Relaxed structures from a DFT study of the reaction B (adatom) + Si (top layer) → B (top layer) + Si (adatom) (an adatom's exchange into the top layer) on clean Si0.5Ge0.5(001)-2×1, strained to the lattice of Si (−2.0%)

They can include metastable forms and reference structures, such as a clean host or a free molecule. Learned potentials proposed many of the starting structures, and made any amorphous part.

A slab (BGe55H32Si57, net moment 1 μB), relaxed in r2SCAN+rVV10 with the first 64 atoms held:
145
Lattice="15.3748 0 0 0 15.3748 0 0 0 22.5" pbc="T T F"
H 1.922 0.803 6.033
H 5.766 0.766 6
H 9.609 0.803 6.033
H 13.453 0.766 6
H 1.922 3.04 6.033
H 9.609 3.04 6.033
H 5.766 3.078 6
H 13.453 3.078 6
H 1.922 4.647 6.033
H 5.766 4.647 6.033
H 9.609 4.61 6
H 13.453 4.61 6
H 1.922 6.884 6.033
H 5.766 6.884 6.033
H 9.609 6.921 6
H 13.453 6.921 6
H 1.922 8.453 6
H 5.766 8.453 6
H 9.609 8.453 6
H 13.453 8.491 6.033
H 13.453 10.728 6.033
H 1.922 10.765 6
H 5.766 10.765 6
H 9.609 10.765 6
H 1.922 12.335 6.033
H 5.766 12.335 6.033
H 9.609 12.297 6
H 13.453 12.335 6.033
H 1.922 14.571 6.033
H 5.766 14.571 6.033
H 9.609 14.609 6
H 13.453 14.571 6.033
Si 1.922 1.922 7.018
Ge 5.766 1.922 7.018
Si 9.609 1.922 7.018
Ge 13.453 1.922 7.018
Si 1.922 5.766 7.018
Si 5.766 5.766 7.018
Ge 9.609 5.766 7.018
Ge 13.453 5.766 7.018
Ge 1.922 9.609 7.018
Ge 5.766 9.609 7.018
Ge 9.609 9.609 7.018
Si 13.453 9.609 7.018
Si 1.922 13.453 7.018
Si 5.766 13.453 7.018
Ge 9.609 13.453 7.018
Si 13.453 13.453 7.018
Si 0 1.922 8.424
Ge 3.844 1.922 8.424
Si 7.687 1.922 8.424
Ge 11.531 1.922 8.424
Ge 0 5.766 8.424
Si 3.844 5.766 8.424
Ge 7.687 5.766 8.424
Ge 11.531 5.766 8.424
Ge 0 9.609 8.424
Si 3.844 9.609 8.424
Si 7.687 9.609 8.424
Si 11.531 9.609 8.424
Ge 0 13.453 8.424
Ge 3.844 13.453 8.424
Si 7.687 13.453 8.424
Si 11.531 13.453 8.424
Si 7.676 -0.001 9.78
Si 15.317 0.028 9.814
Si 11.587 3.842 9.848
Ge 15.325 3.811 9.843
Si 3.893 3.862 9.791
Ge 3.835 7.691 9.828
Si 15.343 7.684 9.821
Ge 3.864 11.497 9.822
Si 7.704 11.529 9.771
Si 11.576 11.523 9.764
Si 15.367 11.535 9.812
Ge 11.573 15.355 9.844
Ge 3.82 0.002 9.864
Ge 7.685 3.822 9.851
Ge 7.662 7.715 9.854
Ge 11.521 7.725 9.857
Si 9.585 0.011 11.112
Ge 1.974 3.808 11.142
Si 1.868 7.714 11.141
Si 1.904 11.51 11.119
Si 9.647 11.554 11.061
Si 1.844 0.024 11.151
Ge 9.66 3.796 11.229
Si 9.58 7.789 11.215
Ge 5.751 3.819 11.325
Si 13.438 3.793 11.313
Ge 13.468 7.708 11.315
Ge 5.818 11.505 11.263
Ge 13.473 11.56 11.269
Ge 5.783 15.367 11.283
Si 13.475 15.373 11.307
Ge 5.745 7.704 11.366
Si 9.74 13.458 12.374
Si 1.908 1.893 12.526
Ge 1.917 5.783 12.529
Si 1.891 9.626 12.466
Si 9.568 9.721 12.512
Ge 1.91 13.442 12.499
Si 9.608 1.832 12.569
Ge 9.647 5.851 12.581
Si 13.392 1.899 12.713
Si 13.487 9.645 12.715
Ge 5.75 13.428 12.74
Si 13.459 13.478 12.724
Ge 5.7 1.881 12.825
Ge 5.722 5.745 12.815
Ge 13.51 5.721 12.758
Ge 5.739 9.643 12.849
Si 7.916 13.4 13.739
Ge 0.017 1.852 14.039
Si 0.086 9.544 13.998
Si 3.651 9.707 14.04
Ge 11.468 9.76 13.992
Ge 11.458 13.441 14.048
Ge 11.419 1.761 14.098
Si 3.668 1.985 14.088
Si 0.1 5.898 14.114
Si 7.797 9.747 14.11
Si 3.751 13.269 14.086
Si 0.033 13.564 14.057
Ge 7.759 1.717 14.173
Ge 3.739 5.626 14.229
Ge 11.552 5.566 14.208
Ge 7.751 5.767 14.165
Si 0.942 3.869 14.848
Si 2.783 7.695 14.816
Si 10.742 7.676 14.779
Si 0.934 11.564 14.777
Ge 2.843 15.295 14.89
Ge 8.804 3.745 15.063
Si 8.465 7.775 15.215
Si 8.529 11.661 15.291
Si 8.583 15.127 15.313
Si 0.556 7.759 15.514
Si 11.105 3.672 15.608
Ge 3.206 11.485 15.67
Ge 11.031 11.585 15.665
Ge 11.079 15.26 15.71
Ge 0.459 15.357 15.688
Ge 3.2 3.73 15.762
B 7.912 13.402 15.836

A slab (BGe55H32Si57, net moment 1 μB), relaxed in r2SCAN+rVV10 with the first 64 atoms held:
145
Lattice="15.3748 0 0 0 15.3748 0 0 0 22.5" pbc="T T F"
H 1.922 0.803 6.033
H 5.766 0.766 6
H 9.609 0.803 6.033
H 13.453 0.766 6
H 1.922 3.04 6.033
H 9.609 3.04 6.033
H 5.766 3.078 6
H 13.453 3.078 6
H 1.922 4.647 6.033
H 5.766 4.647 6.033
H 9.609 4.61 6
H 13.453 4.61 6
H 1.922 6.884 6.033
H 5.766 6.884 6.033
H 9.609 6.921 6
H 13.453 6.921 6
H 1.922 8.453 6
H 5.766 8.453 6
H 9.609 8.453 6
H 13.453 8.491 6.033
H 13.453 10.728 6.033
H 1.922 10.765 6
H 5.766 10.765 6
H 9.609 10.765 6
H 1.922 12.335 6.033
H 5.766 12.335 6.033
H 9.609 12.297 6
H 13.453 12.335 6.033
H 1.922 14.571 6.033
H 5.766 14.571 6.033
H 9.609 14.609 6
H 13.453 14.571 6.033
Si 1.922 1.922 7.018
Ge 5.766 1.922 7.018
Si 9.609 1.922 7.018
Ge 13.453 1.922 7.018
Si 1.922 5.766 7.018
Si 5.766 5.766 7.018
Ge 9.609 5.766 7.018
Ge 13.453 5.766 7.018
Ge 1.922 9.609 7.018
Ge 5.766 9.609 7.018
Ge 9.609 9.609 7.018
Si 13.453 9.609 7.018
Si 1.922 13.453 7.018
Si 5.766 13.453 7.018
Ge 9.609 13.453 7.018
Si 13.453 13.453 7.018
Si 0 1.922 8.424
Ge 3.844 1.922 8.424
Si 7.687 1.922 8.424
Ge 11.531 1.922 8.424
Ge 0 5.766 8.424
Si 3.844 5.766 8.424
Ge 7.687 5.766 8.424
Ge 11.531 5.766 8.424
Ge 0 9.609 8.424
Si 3.844 9.609 8.424
Si 7.687 9.609 8.424
Si 11.531 9.609 8.424
Ge 0 13.453 8.424
Ge 3.844 13.453 8.424
Si 7.687 13.453 8.424
Si 11.531 13.453 8.424
Si 7.661 0 9.79
Si 15.323 0.026 9.825
Ge 7.665 3.819 9.837
Si 11.606 3.846 9.83
Ge 15.326 3.815 9.845
Si 3.871 3.876 9.808
Ge 3.856 7.678 9.8
Ge 7.66 7.714 9.848
Ge 11.525 7.713 9.837
Si 15.364 7.688 9.822
Si 0.001 11.531 9.813
Ge 3.897 11.51 9.825
Si 7.702 11.53 9.766
Si 11.553 11.538 9.763
Ge 11.554 15.338 9.873
Ge 3.814 15.371 9.88
Si 1.91 7.708 11.117
Si 1.931 11.53 11.103
Si 9.625 11.54 11.073
Si 1.838 0.003 11.186
Ge 1.945 3.824 11.184
Ge 9.668 3.807 11.156
Si 9.591 7.735 11.187
Ge 13.456 11.562 11.243
Si 9.554 15.353 11.152
Ge 5.738 3.847 11.327
Si 13.446 3.815 11.318
Ge 5.738 7.699 11.348
Ge 13.47 7.695 11.288
Ge 5.85 11.528 11.293
Ge 5.775 15.368 11.313
Si 13.479 15.361 11.327
Si 2.056 9.627 12.393
Si 1.909 1.889 12.547
Si 9.592 1.873 12.511
Ge 9.616 5.789 12.545
Si 9.628 9.67 12.467
Ge 1.848 13.417 12.537
Si 9.573 13.418 12.457
Ge 1.897 5.823 12.561
Si 13.438 1.909 12.706
Si 13.447 9.635 12.659
Si 13.496 13.449 12.747
Ge 5.701 1.918 12.814
Ge 13.458 5.749 12.783
Ge 5.742 5.769 12.833
Ge 5.786 9.631 12.822
Ge 5.761 13.438 12.806
Si 0.169 9.65 13.683
Si 7.857 9.558 14.046
Ge 11.481 9.711 14.031
Ge 11.45 13.291 13.988
Ge 0.031 1.828 14.075
Ge 7.78 1.795 14.099
Si 3.675 1.998 14.103
Ge 11.454 2.041 14.055
Si 3.725 9.732 14.059
Si 3.712 13.267 14.076
Si 0.05 13.444 14.131
Si 7.813 13.548 14.062
Ge 11.47 5.633 14.201
Ge 3.707 5.693 14.188
Si 0.053 5.871 14.156
Ge 7.77 5.943 14.188
Si 10.546 7.697 14.826
Si 8.721 11.56 14.817
Si 0.979 3.851 14.902
Ge 2.841 15.3 14.89
Ge 10.534 15.338 14.863
Ge 8.712 3.858 14.985
Si 3.157 7.782 15.188
Si 0.768 7.877 15.23
Si 0.73 11.418 15.239
Si 8.347 7.824 15.598
Si 8.25 15.312 15.597
Ge 3.243 3.782 15.734
Si 11.019 3.785 15.688
Ge 3.246 11.477 15.689
Ge 11.002 11.523 15.708
Ge 0.469 15.306 15.713
B 0.217 9.655 15.796

A slab (BGe55H32Si57, net moment 1 μB), relaxed in r2SCAN+rVV10 with the first 64 atoms held:
145
Lattice="15.3748 0 0 0 15.3748 0 0 0 22.5" pbc="T T F"
H 1.922 0.803 6.033
H 5.766 0.766 6
H 9.609 0.803 6.033
H 13.453 0.766 6
H 1.922 3.04 6.033
H 9.609 3.04 6.033
H 5.766 3.078 6
H 13.453 3.078 6
H 1.922 4.647 6.033
H 5.766 4.647 6.033
H 9.609 4.61 6
H 13.453 4.61 6
H 1.922 6.884 6.033
H 5.766 6.884 6.033
H 9.609 6.921 6
H 13.453 6.921 6
H 1.922 8.453 6
H 5.766 8.453 6
H 9.609 8.453 6
H 13.453 8.491 6.033
H 13.453 10.728 6.033
H 1.922 10.765 6
H 5.766 10.765 6
H 9.609 10.765 6
H 1.922 12.335 6.033
H 5.766 12.335 6.033
H 9.609 12.297 6
H 13.453 12.335 6.033
H 1.922 14.571 6.033
H 5.766 14.571 6.033
H 9.609 14.609 6
H 13.453 14.571 6.033
Si 1.922 1.922 7.018
Ge 5.766 1.922 7.018
Si 9.609 1.922 7.018
Ge 13.453 1.922 7.018
Si 1.922 5.766 7.018
Si 5.766 5.766 7.018
Ge 9.609 5.766 7.018
Ge 13.453 5.766 7.018
Ge 1.922 9.609 7.018
Ge 5.766 9.609 7.018
Ge 9.609 9.609 7.018
Si 13.453 9.609 7.018
Si 1.922 13.453 7.018
Si 5.766 13.453 7.018
Ge 9.609 13.453 7.018
Si 13.453 13.453 7.018
Si 0 1.922 8.424
Ge 3.844 1.922 8.424
Si 7.687 1.922 8.424
Ge 11.531 1.922 8.424
Ge 0 5.766 8.424
Si 3.844 5.766 8.424
Ge 7.687 5.766 8.424
Ge 11.531 5.766 8.424
Ge 0 9.609 8.424
Si 3.844 9.609 8.424
Si 7.687 9.609 8.424
Si 11.531 9.609 8.424
Ge 0 13.453 8.424
Ge 3.844 13.453 8.424
Si 7.687 13.453 8.424
Si 11.531 13.453 8.424
Si 15.322 0.032 9.828
Ge 7.69 3.817 9.834
Si 11.6 3.833 9.807
Si 3.911 3.863 9.782
Ge 3.85 7.701 9.796
Ge 7.659 7.712 9.845
Ge 11.518 7.724 9.833
Si 15.352 7.683 9.818
Si 7.69 11.53 9.765
Si 11.56 11.53 9.78
Si 15.361 11.528 9.82
Si 7.661 15.373 9.789
Ge 3.807 0.005 9.887
Ge 15.351 3.819 9.852
Ge 3.857 11.494 9.854
Ge 11.558 15.347 9.874
Si 1.901 7.745 11.106
Si 9.615 11.542 11.069
Si 9.556 15.356 11.149
Si 1.829 0.074 11.199
Ge 2.013 3.816 11.152
Ge 9.686 3.809 11.164
Si 9.587 7.733 11.186
Si 1.879 11.51 11.16
Si 13.48 0.015 11.332
Ge 5.765 3.824 11.309
Si 13.427 3.782 11.269
Ge 5.732 7.694 11.336
Ge 13.458 7.715 11.281
Ge 5.833 11.524 11.293
Ge 13.469 11.54 11.286
Ge 5.776 15.362 11.311
Si 9.593 1.87 12.515
Ge 2.039 5.841 12.475
Si 1.858 9.599 12.511
Si 9.591 9.673 12.459
Si 9.581 13.42 12.452
Ge 1.891 13.461 12.513
Si 1.876 1.951 12.601
Ge 9.653 5.794 12.555
Si 13.465 1.934 12.737
Ge 13.419 5.716 12.668
Si 13.459 9.609 12.742
Si 13.491 13.474 12.724
Ge 5.701 1.904 12.811
Ge 5.78 5.749 12.797
Ge 5.772 9.62 12.811
Ge 5.773 13.432 12.813
Si 0.118 5.756 13.792
Si 3.681 9.662 14.008
Ge 11.437 9.7 14.013
Ge 11.455 13.291 13.986
Ge 7.777 1.778 14.101
Si 3.681 1.971 14.103
Ge 11.46 2.042 14.055
Si 0.031 9.505 14.075
Si 7.834 9.538 14.056
Si 3.728 13.259 14.092
Si 7.828 13.537 14.058
Si 0.038 13.568 14.098
Ge 0.042 2.023 14.165
Ge 3.833 5.506 14.244
Ge 11.524 5.627 14.219
Ge 7.792 5.919 14.169
Si 2.993 7.603 14.811
Si 10.546 7.673 14.816
Si 0.933 11.544 14.83
Si 8.712 11.54 14.815
Ge 2.832 15.294 14.898
Ge 10.54 15.34 14.863
Ge 8.719 3.838 14.982
Si 0.702 7.56 15.319
Si 0.802 4.042 15.37
Si 8.342 7.794 15.594
Si 8.255 15.298 15.6
Ge 0.466 0.024 15.707
Si 11.025 3.778 15.69
Ge 3.22 11.439 15.652
Ge 10.994 11.512 15.7
Ge 3.256 3.693 15.813
B 0.099 5.777 15.83

A slab (BGe55H32Si57, net moment 1 μB), relaxed in r2SCAN+rVV10 with the first 64 atoms held:
145
Lattice="15.3748 0 0 0 15.3748 0 0 0 22.5" pbc="T T F"
H 1.922 0.803 6.033
H 5.766 0.766 6
H 9.609 0.803 6.033
H 13.453 0.766 6
H 1.922 3.04 6.033
H 9.609 3.04 6.033
H 5.766 3.078 6
H 13.453 3.078 6
H 1.922 4.647 6.033
H 5.766 4.647 6.033
H 9.609 4.61 6
H 13.453 4.61 6
H 1.922 6.884 6.033
H 5.766 6.884 6.033
H 9.609 6.921 6
H 13.453 6.921 6
H 1.922 8.453 6
H 5.766 8.453 6
H 9.609 8.453 6
H 13.453 8.491 6.033
H 13.453 10.728 6.033
H 1.922 10.765 6
H 5.766 10.765 6
H 9.609 10.765 6
H 1.922 12.335 6.033
H 5.766 12.335 6.033
H 9.609 12.297 6
H 13.453 12.335 6.033
H 1.922 14.571 6.033
H 5.766 14.571 6.033
H 9.609 14.609 6
H 13.453 14.571 6.033
Si 1.922 1.922 7.018
Ge 5.766 1.922 7.018
Si 9.609 1.922 7.018
Ge 13.453 1.922 7.018
Si 1.922 5.766 7.018
Si 5.766 5.766 7.018
Ge 9.609 5.766 7.018
Ge 13.453 5.766 7.018
Ge 1.922 9.609 7.018
Ge 5.766 9.609 7.018
Ge 9.609 9.609 7.018
Si 13.453 9.609 7.018
Si 1.922 13.453 7.018
Si 5.766 13.453 7.018
Ge 9.609 13.453 7.018
Si 13.453 13.453 7.018
Si 0 1.922 8.424
Ge 3.844 1.922 8.424
Si 7.687 1.922 8.424
Ge 11.531 1.922 8.424
Ge 0 5.766 8.424
Si 3.844 5.766 8.424
Ge 7.687 5.766 8.424
Ge 11.531 5.766 8.424
Ge 0 9.609 8.424
Si 3.844 9.609 8.424
Si 7.687 9.609 8.424
Si 11.531 9.609 8.424
Ge 0 13.453 8.424
Ge 3.844 13.453 8.424
Si 7.687 13.453 8.424
Si 11.531 13.453 8.424
Si 7.673 0.001 9.782
Si 15.345 0.027 9.812
Ge 7.622 3.816 9.832
Si 11.569 3.844 9.838
Si 3.836 3.875 9.8
Si 0.029 7.691 9.821
Ge 3.899 7.68 9.802
Ge 11.579 7.71 9.838
Ge 3.867 11.51 9.823
Si 7.671 11.533 9.78
Si 11.517 11.537 9.762
Si 15.344 11.531 9.814
Ge 15.298 3.818 9.852
Ge 7.714 7.712 9.85
Ge 11.576 15.34 9.869
Ge 3.845 15.368 9.886
Si 1.958 7.718 11.117
Si 1.892 11.535 11.098
Si 9.597 11.539 11.09
Si 9.572 15.359 11.132
Si 1.858 -0.001 11.169
Ge 1.919 3.835 11.19
Ge 9.608 3.793 11.158
Si 9.657 7.717 11.192
Ge 13.41 11.555 11.24
Ge 5.688 3.834 11.318
Si 13.407 3.822 11.326
Ge 5.796 7.711 11.345
Ge 13.527 7.689 11.299
Ge 5.802 11.541 11.305
Ge 5.813 15.354 11.328
Si 13.516 15.369 11.312
Si 2.065 9.64 12.393
Si 1.918 1.881 12.531
Si 9.582 1.857 12.514
Si 9.622 9.653 12.473
Ge 1.911 13.424 12.527
Si 9.557 13.445 12.451
Ge 1.865 5.84 12.56
Ge 9.626 5.766 12.556
Si 13.438 1.905 12.701
Si 13.455 9.64 12.669
Si 13.465 13.453 12.722
Ge 5.7 1.91 12.814
Ge 13.501 5.744 12.807
Ge 5.798 5.767 12.802
Ge 5.791 9.634 12.83
Ge 5.721 13.439 12.85
Si 0.181 9.612 13.687
Ge 11.447 1.839 14.03
Ge 11.485 9.501 14.039
Ge 11.431 13.628 13.986
Si 3.67 1.754 14.095
Ge 0.046 2.017 14.051
Ge 7.766 1.988 14.127
Ge 3.767 5.85 14.144
Si 7.863 9.738 14.057
Si 3.729 9.796 14.065
Si 0.026 13.271 14.081
Si 7.806 13.3 14.055
Si 3.658 13.416 14.138
Ge 7.785 5.649 14.228
Si 0.104 5.72 14.182
Ge 11.499 5.894 14.191
Si 8.729 7.722 14.841
Si 8.688 15.309 14.822
Ge 2.774 3.799 14.93
Si 10.568 3.859 14.868
Ge 10.541 11.564 14.861
Ge 0.971 15.296 14.966
Si 0.686 7.82 15.209
Si 3.079 7.862 15.186
Si 0.811 11.371 15.28
Si 0.49 3.854 15.612
Si 10.937 7.754 15.621
Si 8.253 11.526 15.584
Ge 10.968 0.014 15.701
Ge 3.312 11.547 15.692
Ge 3.343 15.301 15.684
Ge 8.319 3.779 15.813
B 0.222 9.618 15.796

A slab (BGe55H32Si57, net moment 1 μB), relaxed in r2SCAN+rVV10 with the first 64 atoms held:
145
Lattice="15.3748 0 0 0 15.3748 0 0 0 22.5" pbc="T T F"
H 1.922 0.803 6.033
H 5.766 0.766 6
H 9.609 0.803 6.033
H 13.453 0.766 6
H 1.922 3.04 6.033
H 9.609 3.04 6.033
H 5.766 3.078 6
H 13.453 3.078 6
H 1.922 4.647 6.033
H 5.766 4.647 6.033
H 9.609 4.61 6
H 13.453 4.61 6
H 1.922 6.884 6.033
H 5.766 6.884 6.033
H 9.609 6.921 6
H 13.453 6.921 6
H 1.922 8.453 6
H 5.766 8.453 6
H 9.609 8.453 6
H 13.453 8.491 6.033
H 13.453 10.728 6.033
H 1.922 10.765 6
H 5.766 10.765 6
H 9.609 10.765 6
H 1.922 12.335 6.033
H 5.766 12.335 6.033
H 9.609 12.297 6
H 13.453 12.335 6.033
H 1.922 14.571 6.033
H 5.766 14.571 6.033
H 9.609 14.609 6
H 13.453 14.571 6.033
Si 1.922 1.922 7.018
Ge 5.766 1.922 7.018
Si 9.609 1.922 7.018
Ge 13.453 1.922 7.018
Si 1.922 5.766 7.018
Si 5.766 5.766 7.018
Ge 9.609 5.766 7.018
Ge 13.453 5.766 7.018
Ge 1.922 9.609 7.018
Ge 5.766 9.609 7.018
Ge 9.609 9.609 7.018
Si 13.453 9.609 7.018
Si 1.922 13.453 7.018
Si 5.766 13.453 7.018
Ge 9.609 13.453 7.018
Si 13.453 13.453 7.018
Si 0 1.922 8.424
Ge 3.844 1.922 8.424
Si 7.687 1.922 8.424
Ge 11.531 1.922 8.424
Ge 0 5.766 8.424
Si 3.844 5.766 8.424
Ge 7.687 5.766 8.424
Ge 11.531 5.766 8.424
Ge 0 9.609 8.424
Si 3.844 9.609 8.424
Si 7.687 9.609 8.424
Si 11.531 9.609 8.424
Ge 0 13.453 8.424
Ge 3.844 13.453 8.424
Si 7.687 13.453 8.424
Si 11.531 13.453 8.424
Si 7.693 0 9.786
Si 15.331 0.026 9.81
Ge 7.633 3.82 9.848
Si 11.554 3.847 9.836
Ge 15.292 3.813 9.837
Si 3.861 3.872 9.798
Si 0.019 7.688 9.819
Ge 3.876 7.685 9.806
Ge 11.601 7.706 9.834
Ge 3.825 11.507 9.828
Si 7.669 11.53 9.774
Si 11.546 11.54 9.761
Si 15.335 11.535 9.819
Ge 7.719 7.715 9.851
Ge 11.558 15.336 9.879
Ge 3.869 15.371 9.874
Si 1.877 0.032 11.121
Ge 1.925 3.813 11.143
Si 1.93 7.721 11.128
Si 1.862 11.516 11.136
Si 9.612 11.559 11.055
Ge 9.614 3.816 11.198
Si 9.682 7.718 11.175
Si 9.562 15.337 11.178
Si 13.397 3.807 11.299
Ge 5.702 3.851 11.349
Ge 5.785 7.683 11.324
Ge 13.536 7.711 11.32
Ge 5.773 11.541 11.274
Ge 13.427 11.553 11.273
Ge 5.837 15.371 11.324
Si 13.495 15.36 11.316
Si 9.742 9.672 12.395
Si 1.924 1.885 12.51
Si 9.595 1.862 12.533
Ge 1.916 5.798 12.516
Si 1.916 9.618 12.472
Si 9.578 13.402 12.493
Ge 1.876 13.474 12.486
Ge 9.568 5.812 12.59
Si 13.425 1.906 12.689
Si 13.497 9.639 12.732
Si 13.422 13.469 12.744
Ge 5.722 1.91 12.831
Ge 13.52 5.725 12.756
Ge 5.721 9.629 12.766
Ge 5.748 13.431 12.828
Ge 5.777 5.787 12.86
Si 7.898 9.633 13.752
Ge 0.041 2.03 14.019
Si 0.106 9.702 13.997
Ge 11.502 9.791 14.046
Si 0.015 13.272 14.043
Ge 11.382 13.419 14.042
Si 3.673 1.777 14.076
Ge 11.457 1.815 14.06
Ge 7.796 1.96 14.145
Si 0.115 5.628 14.127
Ge 11.515 5.813 14.145
Si 3.68 9.516 14.053
Si 7.798 13.3 14.1
Si 3.698 13.62 14.089
Ge 3.739 5.945 14.183
Ge 7.786 5.715 14.277
Si 0.957 7.687 14.799
Ge 2.811 3.837 14.915
Si 10.54 3.823 14.888
Ge 2.796 11.569 14.851
Ge 0.895 15.305 14.901
Si 8.766 15.287 14.898
Si 10.832 7.826 15.184
Si 8.448 7.862 15.277
Si 8.546 11.404 15.321
Si 0.497 11.483 15.526
Si 0.512 3.821 15.604
Si 3.153 7.799 15.61
Ge 3.272 0.007 15.728
Ge 11.06 11.575 15.712
Ge 11.044 15.308 15.673
Ge 8.301 3.79 15.836
B 7.98 9.659 15.851

A slab (BGe55H32Si57, net moment 1 μB), relaxed in r2SCAN+rVV10 with the first 64 atoms held:
145
Lattice="15.3748 0 0 0 15.3748 0 0 0 22.5" pbc="T T F"
H 1.922 0.803 6.033
H 5.766 0.766 6
H 9.609 0.803 6.033
H 13.453 0.766 6
H 1.922 3.04 6.033
H 9.609 3.04 6.033
H 5.766 3.078 6
H 13.453 3.078 6
H 1.922 4.647 6.033
H 5.766 4.647 6.033
H 9.609 4.61 6
H 13.453 4.61 6
H 1.922 6.884 6.033
H 5.766 6.884 6.033
H 9.609 6.921 6
H 13.453 6.921 6
H 1.922 8.453 6
H 5.766 8.453 6
H 9.609 8.453 6
H 13.453 8.491 6.033
H 13.453 10.728 6.033
H 1.922 10.765 6
H 5.766 10.765 6
H 9.609 10.765 6
H 1.922 12.335 6.033
H 5.766 12.335 6.033
H 9.609 12.297 6
H 13.453 12.335 6.033
H 1.922 14.571 6.033
H 5.766 14.571 6.033
H 9.609 14.609 6
H 13.453 14.571 6.033
Si 1.922 1.922 7.018
Ge 5.766 1.922 7.018
Si 9.609 1.922 7.018
Ge 13.453 1.922 7.018
Si 1.922 5.766 7.018
Si 5.766 5.766 7.018
Ge 9.609 5.766 7.018
Ge 13.453 5.766 7.018
Ge 1.922 9.609 7.018
Ge 5.766 9.609 7.018
Ge 9.609 9.609 7.018
Si 13.453 9.609 7.018
Si 1.922 13.453 7.018
Si 5.766 13.453 7.018
Ge 9.609 13.453 7.018
Si 13.453 13.453 7.018
Si 0 1.922 8.424
Ge 3.844 1.922 8.424
Si 7.687 1.922 8.424
Ge 11.531 1.922 8.424
Ge 0 5.766 8.424
Si 3.844 5.766 8.424
Ge 7.687 5.766 8.424
Ge 11.531 5.766 8.424
Ge 0 9.609 8.424
Si 3.844 9.609 8.424
Si 7.687 9.609 8.424
Si 11.531 9.609 8.424
Ge 0 13.453 8.424
Ge 3.844 13.453 8.424
Si 7.687 13.453 8.424
Si 11.531 13.453 8.424
Si 7.676 0.002 9.781
Si 15.35 0.032 9.815
Ge 7.626 3.813 9.83
Si 11.547 3.834 9.813
Ge 15.308 3.818 9.841
Si 3.876 3.86 9.773
Si 0.02 7.685 9.82
Ge 3.894 7.7 9.801
Ge 7.712 7.709 9.85
Ge 11.572 7.722 9.837
Si 7.671 11.532 9.777
Si 11.537 11.53 9.783
Si 15.337 11.528 9.832
Ge 3.845 0.008 9.887
Ge 3.821 11.494 9.851
Ge 11.582 15.348 9.87
Ge 1.966 3.803 11.126
Si 1.949 7.741 11.113
Si 9.598 11.538 11.087
Si 9.576 15.358 11.13
Si 1.862 0.071 11.178
Ge 9.607 3.793 11.159
Si 9.653 7.716 11.194
Si 1.849 11.497 11.175
Ge 5.816 0.003 11.325
Si 13.522 0.011 11.318
Ge 5.703 3.822 11.321
Si 13.382 3.796 11.262
Ge 5.79 7.687 11.341
Ge 13.518 7.729 11.296
Ge 5.787 11.534 11.29
Ge 13.428 11.54 11.302
Ge 2.059 5.807 12.439
Si 9.571 13.442 12.448
Si 9.573 1.855 12.512
Si 1.831 9.584 12.529
Si 9.596 9.654 12.471
Ge 1.889 13.475 12.493
Si 1.933 1.94 12.579
Ge 9.646 5.766 12.56
Si 13.429 1.938 12.705
Ge 13.435 5.72 12.676
Si 13.486 13.486 12.73
Ge 5.662 1.908 12.84
Ge 5.781 5.751 12.811
Ge 5.804 9.624 12.803
Si 13.49 9.62 12.778
Ge 5.769 13.44 12.815
Si 0.158 5.751 13.768
Ge 11.437 1.843 14.027
Ge 11.453 9.497 14.032
Si 3.712 9.554 13.986
Ge 11.442 13.63 13.989
Ge 7.752 1.995 14.122
Ge 0.022 2.125 14.102
Si 0.069 9.632 14.118
Si 7.851 9.738 14.071
Si 0.056 13.342 14.061
Si 7.827 13.308 14.054
Si 3.715 13.579 14.087
Si 3.638 1.905 14.153
Ge 3.795 5.559 14.216
Ge 7.786 5.645 14.211
Ge 11.528 5.887 14.198
Si 8.721 7.714 14.838
Si 8.691 15.326 14.82
Si 10.563 3.862 14.865
Ge 2.769 11.547 14.864
Ge 10.54 11.567 14.864
Ge 0.965 0.01 14.965
Si 3.014 7.622 15.06
Si 0.654 7.591 15.262
Si 0.818 4.05 15.4
Si 0.483 11.511 15.533
Si 10.93 7.751 15.617
Si 8.249 11.535 15.588
Ge 3.337 0.009 15.684
Ge 10.968 0.018 15.7
Ge 3.3 3.718 15.773
Ge 8.31 3.785 15.808
B 0.151 5.799 15.821
